Relaxed structures: amorphous SiO2/HfO2 with an oxide layer of 75% Ge and 25% Ho

Each slab has the added oxide between SiO2 below and HfO2 above. Learned potentials melted, quenched and relaxed it. DFT then relaxed only its middle, for up to 12 steps.

A slab (Ge6Hf24Ho2O111Si24), relaxed in r2SCAN:
167
Lattice="10.5 0 0 0 10.5 0 0 0 29" pbc="T T F"
O 3.696 0.195 5.248
O 1.957 2.213 5.286
O 0.95 10.071 5.335
O 6.264 9.827 5.448
O 7.103 7.134 5.621
O 8.821 9.131 5.631
Si 2.177 0.62 5.708
O 6.562 4.452 5.716
O 9.173 5.46 5.712
O 1.336 4.87 5.802
O 0.394 7.495 5.963
Si 5.102 0.3 6.104
O 3.919 3.954 6.061
Si 7.304 8.705 6.076
Si 10.387 9.056 6.119
O 5.554 1.892 6.224
Si 2.313 3.588 6.152
Si 7.601 5.665 6.159
Si 0.138 5.901 6.313
Si 5.445 3.518 6.519
O 2.238 0.575 7.317
O 4.855 10.169 7.589
O 2.057 3.175 7.7
O 6.982 8.707 7.69
O 10.259 9.547 7.662
O 7.612 5.646 7.781
O 0.058 5.784 7.927
O 5.776 3.847 8.108
Si 1.889 1.726 8.384
O 4.657 7.613 8.494
Si 5.565 8.991 8.454
O 0.335 1.472 8.78
Si 6.919 4.729 8.912
Si 10.296 10.442 8.99
O 8.113 3.525 9.098
O 8.714 0.569 9.225
O 1.938 7.137 9.247
Si 0.72 6.008 9.393
O 2.957 1.575 9.575
Si 3.548 7.117 9.625
Si 8.165 2.044 9.785
O 1.398 4.633 9.925
O 3.805 5.56 10.031
O 5.757 9.527 9.969
O 6.59 1.865 10.226
O 6.394 5.307 10.247
O 0.495 9.824 10.348
O 10.132 6.358 10.596
Si 2.665 4.838 10.937
O 3.875 8.041 10.92
O 9.06 2.275 11.148
Si 3.109 1.776 11.156
Si 5.346 8.66 11.292
O 6.532 7.559 11.377
O 3.052 3.36 11.535
O 4.521 1.203 11.681
Si 6.094 1.621 11.739
Si 6.587 6 11.676
O 1.803 1.124 11.854
Si 0.849 10.289 11.913
Si 9.614 6.066 12.116
O 8.056 5.54 12.182
O 2.23 5.66 12.226
O 7.319 0.708 12.367
Si 8.816 1.36 12.447
O 9.905 0.163 12.581
O 6.197 2.915 12.713
O 5.424 5.533 12.667
O 5.325 9.393 12.691
O 1.631 9.308 12.944
O 10.207 4.835 13.038
O 9.615 7.421 13.02
Ge 5.445 4.116 13.722
O 9.064 2.258 13.777
Ho 1.864 4.323 13.779
O 3.859 3.905 14.276
O 7.195 7.853 14.281
Si 8.842 7.713 14.438
Hf 8.93 4.181 14.563
Hf 5.589 9.323 14.64
Ge 2.111 9.847 14.603
O 6.84 4.643 14.737
O 4.639 7.303 14.875
O 3.813 10.119 14.86
O 1.136 0.723 14.983
O 7.006 0.299 15.133
O 9.44 8.965 15.207
O 8.735 6.235 15.272
Ho 9.631 0.578 15.522
O 0.253 4.031 15.51
O 2.097 5.713 15.543
Hf 6.566 6.503 15.814
O 1.774 8.583 15.802
O 5.393 2.59 15.875
Ge 3.557 6.566 16.026
Ge 6.786 1.681 16.144
O 8.325 2.69 16.101
O 4.824 5.392 16.514
O 6.082 8.472 16.535
Ge 1.033 4.845 16.92
Hf 4.622 3.52 17.52
O 0.324 6.392 17.526
O 9.987 1.259 17.683
O 3.244 7.24 17.673
Hf 1.254 8.248 17.663
O 7.144 1.172 17.798
O 3.536 1.946 17.84
O 6.938 6.454 17.797
O 2.567 4.587 17.901
O 6.731 3.699 18.054
O 10.378 4.055 18.115
Hf 8.671 2.821 18.22
O 10.104 9.02 18.376
Hf 6.001 8.373 18.499
O 4.618 9.666 18.805
O 1.905 9.836 18.751
Hf 0.06 0.233 19.274
Hf 3.365 0.664 19.272
Hf 3.353 5.925 19.322
O 7.364 9.511 19.29
O 4.774 4.486 19.355
Hf 6.774 5.253 19.4
Hf 10.049 5.722 19.424
Ge 6.84 0.64 19.555
O 8.556 4.279 19.696
O 1.498 6.719 19.818
O 5.14 6.952 19.808
O 1.538 1.55 19.921
O 5.315 1.525 19.875
O 8.47 1.506 19.863
O 8.502 6.805 19.867
O 3.309 0.413 21.504
O 6.814 0.413 21.504
O 10.312 0.413 21.505
O 3.317 5.664 21.504
O 6.819 5.663 21.501
O 10.314 5.662 21.503
O 3.318 2.941 21.704
O 6.82 2.942 21.701
O 10.317 2.941 21.703
O 3.317 8.192 21.699
O 6.815 8.191 21.696
O 10.317 8.191 21.699
Hf 1.566 1.829 21.99
Hf 5.069 1.831 21.989
Hf 8.567 1.829 21.99
Hf 1.567 7.08 21.986
Hf 5.066 7.08 21.984
Hf 8.566 7.079 21.983
Hf 3.318 4.415 23.091
Hf 6.82 4.418 23.089
Hf 10.317 4.415 23.09
Hf 3.315 9.667 23.089
Hf 6.815 9.664 23.088
Hf 10.315 9.665 23.089
O 1.564 0.461 23.463
O 5.063 0.462 23.461
O 8.565 0.462 23.465
O 1.566 3.269 23.518
O 5.07 3.271 23.515
O 8.568 3.272 23.515
O 1.568 5.71 23.459
O 5.069 5.712 23.458
O 8.566 5.714 23.462
O 1.566 8.52 23.511
O 5.066 8.52 23.512
O 8.564 8.521 23.508

A slab (Ge6Hf24Ho2O111Si24), relaxed in r2SCAN:
167
Lattice="10.5 0 0 0 10.5 0 0 0 29" pbc="T T F"
O 6.327 1.685 5.242
O 8.274 3.358 5.161
O 5.627 4.313 5.476
O 10.084 5.055 5.57
O 4.597 10.316 5.602
O 1.891 0.118 5.701
Si 6.782 3.162 5.733
O 0.167 2.249 5.875
Si 9.652 3.538 6.017
O 1.067 7.062 6.023
O 9.02 7.674 6.043
O 9.786 10.264 6.002
O 7.184 9.766 6.105
Si 5.993 0.391 6.17
O 3.271 8.268 6.242
O 3.303 5.57 6.318
Si 3.222 9.884 6.323
Si 0.534 0.724 6.405
Si 10.114 6.482 6.38
Si 8.67 9.215 6.533
Si 4.653 4.762 6.742
Si 2.508 6.942 6.735
O 6.888 3.154 7.361
O 4.352 3.371 7.579
O 9.363 3.619 7.6
O 5.704 0.952 7.694
O 5.41 5.811 7.708
O 3.261 10.345 7.875
O 0.81 0.624 8.034
O 9.987 6.098 7.973
Si 5.638 2.513 8.167
O 8.748 9.251 8.155
O 2.224 7.022 8.327
Si 9.175 4.836 8.639
O 6.569 7.898 8.652
Si 2.168 0.381 8.924
O 7.698 5.417 8.903
Si 6.348 6.304 8.908
Si 7.713 8.837 9.327
O 2.553 1.889 9.464
Si 1.29 6.02 9.484
O 5.889 2.645 9.724
O 2.377 4.752 9.668
O 10.356 4.947 9.822
O 6.924 10.101 9.963
O 1.923 9.803 10.072
O 5.537 5.976 10.272
Si 2.501 3.254 10.358
O 1.099 7.247 10.557
O 8.443 8.05 10.57
Si 1.658 8.675 11.212
Si 5.387 2.642 11.256
O 3.859 3.151 11.264
O 1.255 3.162 11.361
Si 6.941 0.109 11.49
O 8.241 1.073 11.6
O 5.683 1.119 11.82
Ge 5.834 5.52 11.932
O 6.246 3.778 12.061
Si 8.001 7.865 12.141
O 2.953 8.351 12.078
O 0.513 9.424 12.178
O 7.211 6.49 12.358
O 7.164 9.276 12.448
O 9.414 3.259 12.457
Si 0.437 3.841 12.549
O 0.36 5.483 12.636
Si 8.868 1.817 12.861
O 4.623 5.875 13.053
O 9.22 7.591 13.207
O 9.811 0.796 13.712
Si 10.4 6.584 13.751
Ho 3.269 7.254 13.825
O 1.08 3.292 13.909
Ge 0.443 9.54 13.939
O 7.681 1.993 14.042
O 1.041 7.712 14.117
O 1.943 10.31 14.575
O 4.91 3.417 14.797
O 2.718 5.337 14.946
Ge 6.612 3.057 15.004
O 7.346 4.592 15.204
O 10.267 5.753 15.153
O 9.958 9.504 15.448
Hf 8.817 0.773 15.61
Hf 0.897 4.122 15.646
Si 3.902 4.448 15.616
O 7.103 10.182 15.581
O 6.67 7.461 15.682
O 3.502 8.273 15.823
Ge 2.751 9.877 16.04
O 10.08 2.499 16.074
O 6.972 2.064 16.421
O 2.882 3.409 16.39
O 3.828 0.598 16.644
Hf 6.901 5.823 16.639
Ge 6.779 8.899 16.639
O 4.753 5.416 16.672
O 8.727 5.987 17.45
Ho 10.175 7.585 17.522
O 1.857 9.239 17.52
O 8.988 0.715 17.627
O 0.84 4.057 17.725
O 1.631 6.581 17.687
O 8.192 8.719 17.719
O 5.296 8.784 17.691
O 1.459 1.347 17.942
Hf 3.311 2.099 17.906
Hf 3.324 7.579 17.854
O 5.163 3.074 17.963
O 8.338 3.389 18.079
Hf 10.188 2.338 18.179
Ge 6.824 2.432 18.212
O 6.574 5.729 18.735
O 6.669 0.815 18.926
O 3.514 6.054 19.217
Hf 4.957 4.664 19.315
Hf 8.601 5.033 19.294
Hf 1.462 5.147 19.258
Hf 8.564 10.05 19.265
Hf 1.459 10.325 19.322
O 3.473 0.736 19.43
Hf 5.108 9.961 19.356
O 10.25 6.2 19.475
O 10.325 8.886 19.452
O 3.124 3.534 19.607
O 3.342 8.697 19.63
O 10.24 0.885 19.739
O 10.222 3.651 19.834
O 6.693 3.428 19.856
O 6.806 8.961 19.9
O 1.514 4.701 21.417
O 5.015 4.705 21.419
O 8.507 4.706 21.419
O 1.514 9.95 21.412
O 5.015 9.954 21.414
O 8.505 9.954 21.414
O 1.517 2.175 21.608
O 5.019 2.177 21.614
O 8.517 2.178 21.611
O 1.516 7.424 21.61
O 5.017 7.426 21.614
O 8.515 7.427 21.612
Hf 3.267 3.29 21.899
Hf 6.766 3.295 21.902
Hf 10.267 3.29 21.9
Hf 3.268 8.539 21.897
Hf 6.766 8.544 21.9
Hf 10.267 8.538 21.896
Hf 1.517 0.703 22.995
Hf 5.018 0.704 22.999
Hf 8.516 0.705 22.998
Hf 1.517 5.953 23
Hf 5.017 5.955 23.003
Hf 8.515 5.956 23.003
O 3.266 1.849 23.425
O 6.768 1.852 23.426
O 10.268 1.85 23.424
O 3.267 4.659 23.373
O 6.764 4.661 23.381
O 10.265 4.66 23.371
O 3.266 7.101 23.427
O 6.768 7.103 23.428
O 10.267 7.101 23.425
O 3.266 9.909 23.368
O 6.765 9.91 23.375
O 10.264 9.909 23.365

A slab (Ge6Hf24Ho2O111Si24), relaxed in r2SCAN:
167
Lattice="10.5 0 0 0 10.5 0 0 0 30" pbc="T T F"
O 10.432 10.447 5.493
O 2.629 0.649 5.594
O 0.204 5.222 5.591
O 7.85 9.579 5.616
O 2.8 4.302 5.711
O 0.784 2.546 5.771
O 5.471 4.987 5.823
O 8.093 5.905 5.782
O 9.876 7.841 5.944
O 6.049 7.687 5.975
O 5.212 10.276 5.99
Si 1.084 0.961 6.075
Si 1.238 4.073 6.172
Si 9.383 9.387 6.186
O 4.524 2.376 6.306
Si 6.55 6.152 6.289
Si 9.622 6.257 6.292
Si 4.257 4.004 6.406
Si 6.425 9.243 6.374
Si 4.026 0.804 6.462
O 1.032 0.646 7.662
O 1.184 4.244 7.784
O 9.28 9.691 7.791
O 6.723 6.075 7.883
O 9.85 6.064 7.91
O 3.598 0.367 7.996
O 4.113 4.438 7.963
O 6.734 9.429 7.976
Si 8.024 10.09 8.74
Si 2.177 0.593 8.784
O 7.815 1.216 8.83
Si 0.467 5.274 8.804
O 5.628 2.714 9.11
O 4.682 7.87 9.094
Si 5.896 6.706 9.217
Si 4.705 4.049 9.388
O 2.318 9.558 9.461
O 1.377 6.354 9.564
Si 7.061 2.229 9.84
O 1.944 1.744 9.852
O 10.315 4.329 9.94
O 7.837 3.635 10.036
O 5.394 5.367 9.973
Si 3.63 8.734 10.059
O 8.175 9.485 10.208
O 6.936 7.3 10.269
O 3.46 3.821 10.365
Si 2.619 2.64 11.023
Si 9.134 3.95 10.955
Si 1.583 6.997 11.04
O 3.076 7.59 11.067
O 4.286 9.849 11.067
Si 7.456 8.466 11.244
O 7.268 1.424 11.285
O 0.568 8.251 11.272
O 9.88 0.155 11.775
O 3.669 1.746 11.841
O 9.405 2.671 11.902
O 8.914 5.202 11.932
O 1.498 3.264 11.968
Si 8.692 1.242 12.165
O 1.475 5.899 12.207
O 8.512 7.714 12.235
Si 0.517 9.582 12.2
Si 3.552 0.193 12.253
O 6.476 9.162 12.276
O 1.979 10.29 12.32
Si 8.357 6.288 12.937
Si 1.578 4.492 13.024
O 6.838 5.774 13.351
O 8.233 0.848 13.666
O 0.195 9.063 13.705
O 4.206 0.172 13.753
O 0.187 4.431 13.898
O 2.843 4.306 13.964
Ho 6.409 10.045 14.143
O 9.114 6.535 14.408
Ge 6.231 6.226 14.909
O 1.439 6.715 15.142
O 6.608 7.932 15.126
Ge 1.036 8.449 15.074
Ge 0.027 5.562 15.212
O 4.519 6.221 15.33
O 2.6 9.163 15.406
O 7.172 2.136 15.565
Ge 8.513 1.039 15.695
O 10.113 1.721 15.661
O 8.092 9.824 15.706
Hf 3.546 0.62 15.814
Ho 3.504 4.017 15.923
O 4.706 2.193 16.065
O 5.06 9.804 16.054
Hf 8.56 7.854 16.183
O 2.148 2.108 16.325
O 7.117 5.649 16.298
Hf 4.235 8.035 16.311
O 10.394 8.797 16.318
O 0.78 4.371 16.441
O 9.91 6.298 16.73
Ge 0.551 2.628 16.824
Hf 6.411 2.502 17.389
O 8.137 1.123 17.644
O 5.209 4.187 17.797
O 2.713 4.718 17.825
O 2.666 7.78 17.754
O 3.108 10.414 17.798
O 5.273 7.438 17.87
Hf 1.147 6.046 18.022
O 8.04 7.485 18.096
Hf 6.633 5.736 18.31
Ge 1.638 9.279 18.346
O 0.504 0.097 18.372
O 10.362 2.718 18.444
O 7.669 3.894 18.458
O 5.456 1.462 18.722
O 0.418 7.94 18.777
Hf 9.271 0.611 19.16
O 10.252 5.555 19.316
Hf 3.774 4.31 19.445
Hf 4.023 0.537 19.602
O 5.082 5.835 19.68
Hf 4.212 7.668 19.669
Hf 9.177 3.849 19.803
Hf 9.213 7.508 19.754
O 3.038 2.391 19.91
O 2.444 5.942 19.862
O 2.459 9.312 19.942
O 5.114 9.391 19.869
O 7.881 5.89 20.131
O 8.538 9.41 20.067
O 8.909 1.984 20.468
O 0.433 4.07 21.441
O 5.664 7.568 21.378
O 5.663 4.241 21.523
O 0.358 7.526 21.483
O 0.556 0.49 21.587
O 2.964 7.629 21.596
O 2.982 0.511 21.741
O 5.776 0.664 21.653
O 3.042 4.167 21.655
Hf 2.141 2.375 21.883
O 8.236 3.868 21.945
Hf 1.935 5.83 21.901
Hf 6.968 9.324 21.889
Hf 1.853 9.326 21.965
Hf 7.178 5.694 22.072
O 8.212 7.72 22.116
O 8.287 0.235 22.541
Hf 7.089 2.173 23.031
Hf 4.452 7.602 23.01
Hf 9.815 4.053 23.129
Hf 4.571 4.303 23.164
Hf 9.874 7.395 23.167
Hf 4.503 0.416 23.263
Hf 10.048 0.716 23.262
O 3.728 2.38 23.333
O 0.812 2.379 23.408
O 5.8 6.132 23.446
O 0.621 5.805 23.471
O 3.308 5.92 23.499
O 5.747 9.139 23.459
O 8.681 5.745 23.59
O 0.22 9.29 23.615
O 3.197 9.262 23.572
O 8.899 2.325 23.971
O 6.26 3.659 23.95
O 6.029 1.106 24.27

A slab (Ge6Hf24Ho2O111Si24), relaxed in r2SCAN:
167
Lattice="10.5 0 0 0 10.5 0 0 0 29" pbc="T T F"
O 8.019 7.15 5.167
O 6.321 9.27 5.272
O 5.318 6.712 5.418
O 8.17 0.663 5.622
O 4.869 4.063 5.559
Si 6.573 7.713 5.745
O 5.598 1.404 5.794
O 0.346 6.641 5.814
O 3.066 2.214 5.972
Si 6.651 0.181 6.059
O 2.818 5.676 6.065
O 0.367 1.914 6.21
Si 4.449 5.534 6.159
Si 9.285 6.987 6.205
Si 4.62 2.615 6.292
O 8.524 3.012 6.391
Si 9.27 1.555 6.487
O 1.88 10.378 6.537
Si 1.857 1.486 6.769
Si 1.638 6.504 6.816
O 9.398 8.479 6.858
O 8.886 5.684 7.088
O 2.342 7.92 7.136
O 6.735 7.722 7.365
Si 8.494 4.187 7.504
O 6.513 10.289 7.657
O 9.37 0.597 7.81
O 4.791 5.529 7.755
Si 1.972 9.331 7.771
O 4.869 2.918 7.893
Si 9.541 9.507 8.114
O 7.057 4.287 8.204
O 1.124 5.967 8.282
O 2.27 1.735 8.357
O 9.59 3.572 8.532
Si 5.484 4.293 8.549
Si 6.81 8.898 8.474
O 0.569 9.319 8.607
O 3.149 9.835 8.762
O 8.338 9.054 9.087
Si 2.91 0.775 9.523
O 5.901 8.512 9.737
Si 1.061 6.063 9.874
Si 9.686 3.633 10.142
O 5.16 4.395 10.092
O 4.246 1.316 10.207
O 0.391 7.476 10.275
O 0.186 4.851 10.493
O 2.474 5.762 10.624
O 1.817 0.608 10.821
O 8.266 4.049 10.768
O 10.267 2.3 10.863
O 2.206 3.122 11.282
O 8.652 6.656 11.312
Ge 5.698 8.95 11.434
O 6.162 0.146 11.546
Si 1.161 1.923 11.595
Si 9.971 7.577 11.616
Si 4.982 1.248 11.698
Si 5.44 4.202 11.664
Si 2.573 4.624 11.762
O 4.048 8.646 11.802
Si 8.094 5.244 11.876
O 5.736 2.662 11.98
O 9.411 9.039 12.103
O 6.515 5.266 12.174
O 4.058 4.636 12.394
O 0.484 7.039 12.743
O 6.725 8.225 12.658
O 3.901 0.873 12.809
Ho 2.611 9.729 12.804
O 0.996 1.526 13.192
O 1.798 4.835 13.178
O 8.898 4.861 13.187
Ge 8.214 8.729 13.417
Hf 10.383 5.703 14.141
O 8.943 7.351 14.319
O 10.397 3.573 14.604
Ge 2.929 4.558 14.635
Si 0.909 2.33 14.703
O 2.398 8.818 14.675
O 8.145 9.654 14.885
O 2.387 2.945 14.972
O 4.601 4.432 15.101
O 1.99 5.931 15.314
Ge 2.141 7.678 15.9
O 0.433 1.5 16.005
O 9.737 5.698 16.04
O 6.819 3.072 16.234
Hf 8.736 8.187 16.24
Si 5.246 3.457 16.303
Ho 8.935 3.579 16.288
O 4.436 2.049 16.413
O 0.512 7.793 16.605
O 7.146 7.156 16.736
O 3.424 7.617 17.065
O 5.048 4.41 17.647
O 8.617 9.822 17.703
O 0.27 3.862 17.813
O 1.998 10.408 17.832
Hf 3.858 0.928 17.923
Hf 0.062 6.05 17.892
O 5.539 10.128 17.941
O 8.976 2.015 17.98
O 8.449 4.925 18.015
Hf 0.545 1.461 18.121
O 2.107 5.639 18.165
O 9.007 7.282 18.267
Hf 7.13 1.083 18.399
Ge 7.275 6.511 18.426
O 2.431 2.36 18.491
Ge 3.668 6.471 18.481
O 5.399 6.886 18.63
O 5.238 1.996 18.926
O 0.478 7.912 19.361
Hf 9.105 3.658 19.512
Hf 5.606 3.877 19.508
Hf 1.778 3.996 19.453
Hf 5.379 8.856 19.511
Hf 9.094 8.964 19.455
Hf 1.908 9.227 19.496
O 7.232 7.983 19.645
O 7.328 2.722 19.703
O 3.459 7.851 19.659
O 0.168 10.485 19.78
O 0.284 2.573 19.912
O 3.745 5.008 19.889
O 0.088 5.238 19.936
O 7.077 5.321 19.923
O 3.733 10.404 19.906
O 7.297 10.474 19.971
O 1.946 4.078 21.593
O 5.441 4.079 21.595
O 8.951 4.082 21.595
O 1.941 9.329 21.587
O 5.451 9.33 21.588
O 8.945 9.331 21.588
O 1.95 1.357 21.776
O 5.444 1.358 21.781
O 8.947 1.357 21.781
O 1.947 6.603 21.785
O 5.446 6.605 21.783
O 8.944 6.606 21.784
Hf 0.198 0.238 22.068
Hf 3.696 0.24 22.067
Hf 7.196 0.24 22.069
Hf 0.195 5.487 22.078
Hf 3.696 5.486 22.078
Hf 7.195 5.49 22.075
Hf 1.948 2.822 23.174
Hf 5.445 2.822 23.176
Hf 8.949 2.822 23.174
Hf 1.946 8.073 23.172
Hf 5.447 8.074 23.172
Hf 8.946 8.077 23.173
O 7.196 4.116 23.546
O 0.195 9.367 23.543
O 3.693 9.364 23.535
O 7.198 9.369 23.544
O 0.199 1.673 23.594
O 3.696 1.67 23.601
O 7.196 1.676 23.597
O 0.2 4.115 23.552
O 3.691 4.113 23.551
O 0.194 6.925 23.601
O 3.698 6.923 23.604
O 7.194 6.926 23.601

A slab (Ge6Hf24Ho2O111Si24), relaxed in r2SCAN:
167
Lattice="10.5 0 0 0 10.5 0 0 0 29" pbc="T T F"
O 5.676 0.878 5.061
O 5.989 3.707 5.193
O 4.788 8.552 5.277
O 7.83 5.786 5.468
O 5.156 6.067 5.823
Si 5.959 2.256 5.943
O -0.001 6.681 5.915
Si 5.198 10.013 5.88
Si 6.423 5.077 5.969
O 2.629 6.923 5.955
Si 4.192 7.309 6.183
O 2.158 2.069 6.337
O 1.403 4.589 6.332
Si 8.938 6.659 6.323
O 8.448 8.192 6.316
O 3.774 10.405 6.549
O 8.978 0.225 6.551
O 7.445 2.252 6.566
Si 1.363 6.176 6.655
O 10.113 2.678 6.859
O 6.44 9.789 6.901
O 4.737 2.256 7.043
Si 1.163 3.161 7.019
Si 3.377 1.341 7.133
Si 8.029 9.513 7.109
Si 8.837 1.728 7.163
O 6.666 4.734 7.563
O 8.926 6.031 7.833
O 4.245 7.67 7.78
O 1.363 6.406 8.283
O 6.693 7.176 8.404
Si 7.486 5.762 8.517
O 2.813 1.052 8.63
O 1.645 3.34 8.574
O 8.263 9.516 8.719
O 8.643 1.626 8.771
Si 5.213 7.354 9.021
Si 2.664 2.437 9.517
Si 8.901 0.244 9.596
O 4.837 5.92 9.695
O 0.006 10.486 9.834
O 3.848 3.482 9.883
Si 1.07 6.184 9.851
O 7.386 5.158 10.002
O 0.014 4.968 10.074
O 5.103 8.528 10.094
O 2.433 5.706 10.52
Si 3.861 4.971 10.557
O 0.502 7.456 10.738
O 10.271 2.413 10.851
O 2.278 1.778 10.955
O 8.258 0.371 11.084
Ge 0.68 0.95 11.144
Si 10.316 3.924 11.287
Si 7.843 5.43 11.509
O 8.612 6.828 11.495
Si 5.169 8.653 11.722
O 8.855 4.229 11.87
Si 9.96 7.539 11.989
O 6.696 9.081 12.047
O 4.19 4.833 12.141
O 4.022 9.599 12.246
Si 8.037 9.857 12.33
O 5.139 7.18 12.366
O 0.796 4.276 12.547
O 9.403 8.97 12.486
O 0.923 0.336 12.683
O 6.95 5.305 12.858
Ho 3.051 0.647 13.217
Si 4.219 6.132 13.164
O 0.125 6.79 13.33
O 2.785 6.808 13.398
O 7.712 2.64 13.505
O 5.047 1.417 13.606
O 7.794 0.099 13.783
Si 0.34 5.191 13.812
Ge 7.84 4.289 14.005
Ge 6.621 1.461 14.134
O 9.45 4.729 14.474
O 4.828 5.725 14.618
O 2.126 9.698 14.784
Hf 1.822 7.742 14.904
O 1.448 5.08 14.978
O 2.333 1.718 15.2
O 7.079 4.321 15.575
O 7.729 8.243 15.705
O 4.267 3.319 15.793
Ge 5.401 4.602 15.817
O 6.898 1.374 15.909
Ge 1.561 0.359 16.026
O 10.374 0.571 15.954
O 3.37 7.62 16.007
Ho 8.529 10.242 15.964
Hf 2.332 3.602 16.066
O 0.492 7.743 16.398
O 1.183 2.657 17.333
Ge 7.609 7.815 17.338
O 5.305 5.277 17.438
Si 6.731 1.544 17.566
Hf 3.734 6.664 17.599
O 1.923 10.247 17.649
O 2.641 4.897 17.654
O 5.884 7.836 17.837
O 8.361 1.317 17.927
O 5.978 0.159 17.985
O 8.772 9.171 18.001
O 8.953 4.059 18.092
O 8.742 6.696 18.073
O 5.899 2.744 18.208
Hf 10.139 2.591 18.441
Hf 0.129 7.702 18.363
O 2.098 7.14 18.685
Hf 5.537 4.384 19.444
Hf 1.817 0.027 19.611
O 10.498 0.961 19.625
Hf 8.718 5.22 19.616
O 0.11 6.113 19.65
O 4.212 6.222 19.62
Hf 2.018 5.181 19.668
O 6.859 6.06 19.706
Hf 8.622 10.431 19.694
Hf 5.231 0.416 19.834
O 3.421 1.153 19.771
Hf 5.664 7.625 19.815
O 0.471 3.669 19.998
O 0.339 8.972 20.005
O 4.136 9.07 20.054
O 7.141 1.022 20.233
O 7.314 3.741 20.235
O 3.709 3.838 20.16
O 7.231 8.871 20.198
O 2.024 4.947 21.787
O 5.521 4.95 21.787
O 9.015 4.951 21.788
O 2.022 10.197 21.788
O 5.522 10.201 21.789
O 9.015 10.202 21.789
O 2.027 2.421 21.979
O 5.527 2.424 21.985
O 9.027 2.425 21.985
O 2.028 7.672 21.98
O 5.528 7.674 21.985
O 9.026 7.676 21.985
Hf 0.277 3.538 22.271
Hf 3.777 3.539 22.272
Hf 7.276 3.541 22.274
Hf 0.278 8.788 22.272
Hf 3.778 8.788 22.273
Hf 7.276 8.791 22.276
Hf 2.027 0.952 23.372
Hf 5.527 0.953 23.375
Hf 9.026 0.955 23.374
Hf 2.027 6.201 23.37
Hf 5.527 6.201 23.373
Hf 9.026 6.204 23.373
O 0.274 4.909 23.74
O 3.777 4.908 23.743
O 7.272 4.911 23.746
O 0.274 10.159 23.741
O 3.777 10.159 23.744
O 7.272 10.162 23.749
O 0.279 2.1 23.798
O 3.775 2.1 23.799
O 7.278 2.103 23.8
O 0.279 7.349 23.797
O 3.776 7.35 23.799
O 7.278 7.353 23.801
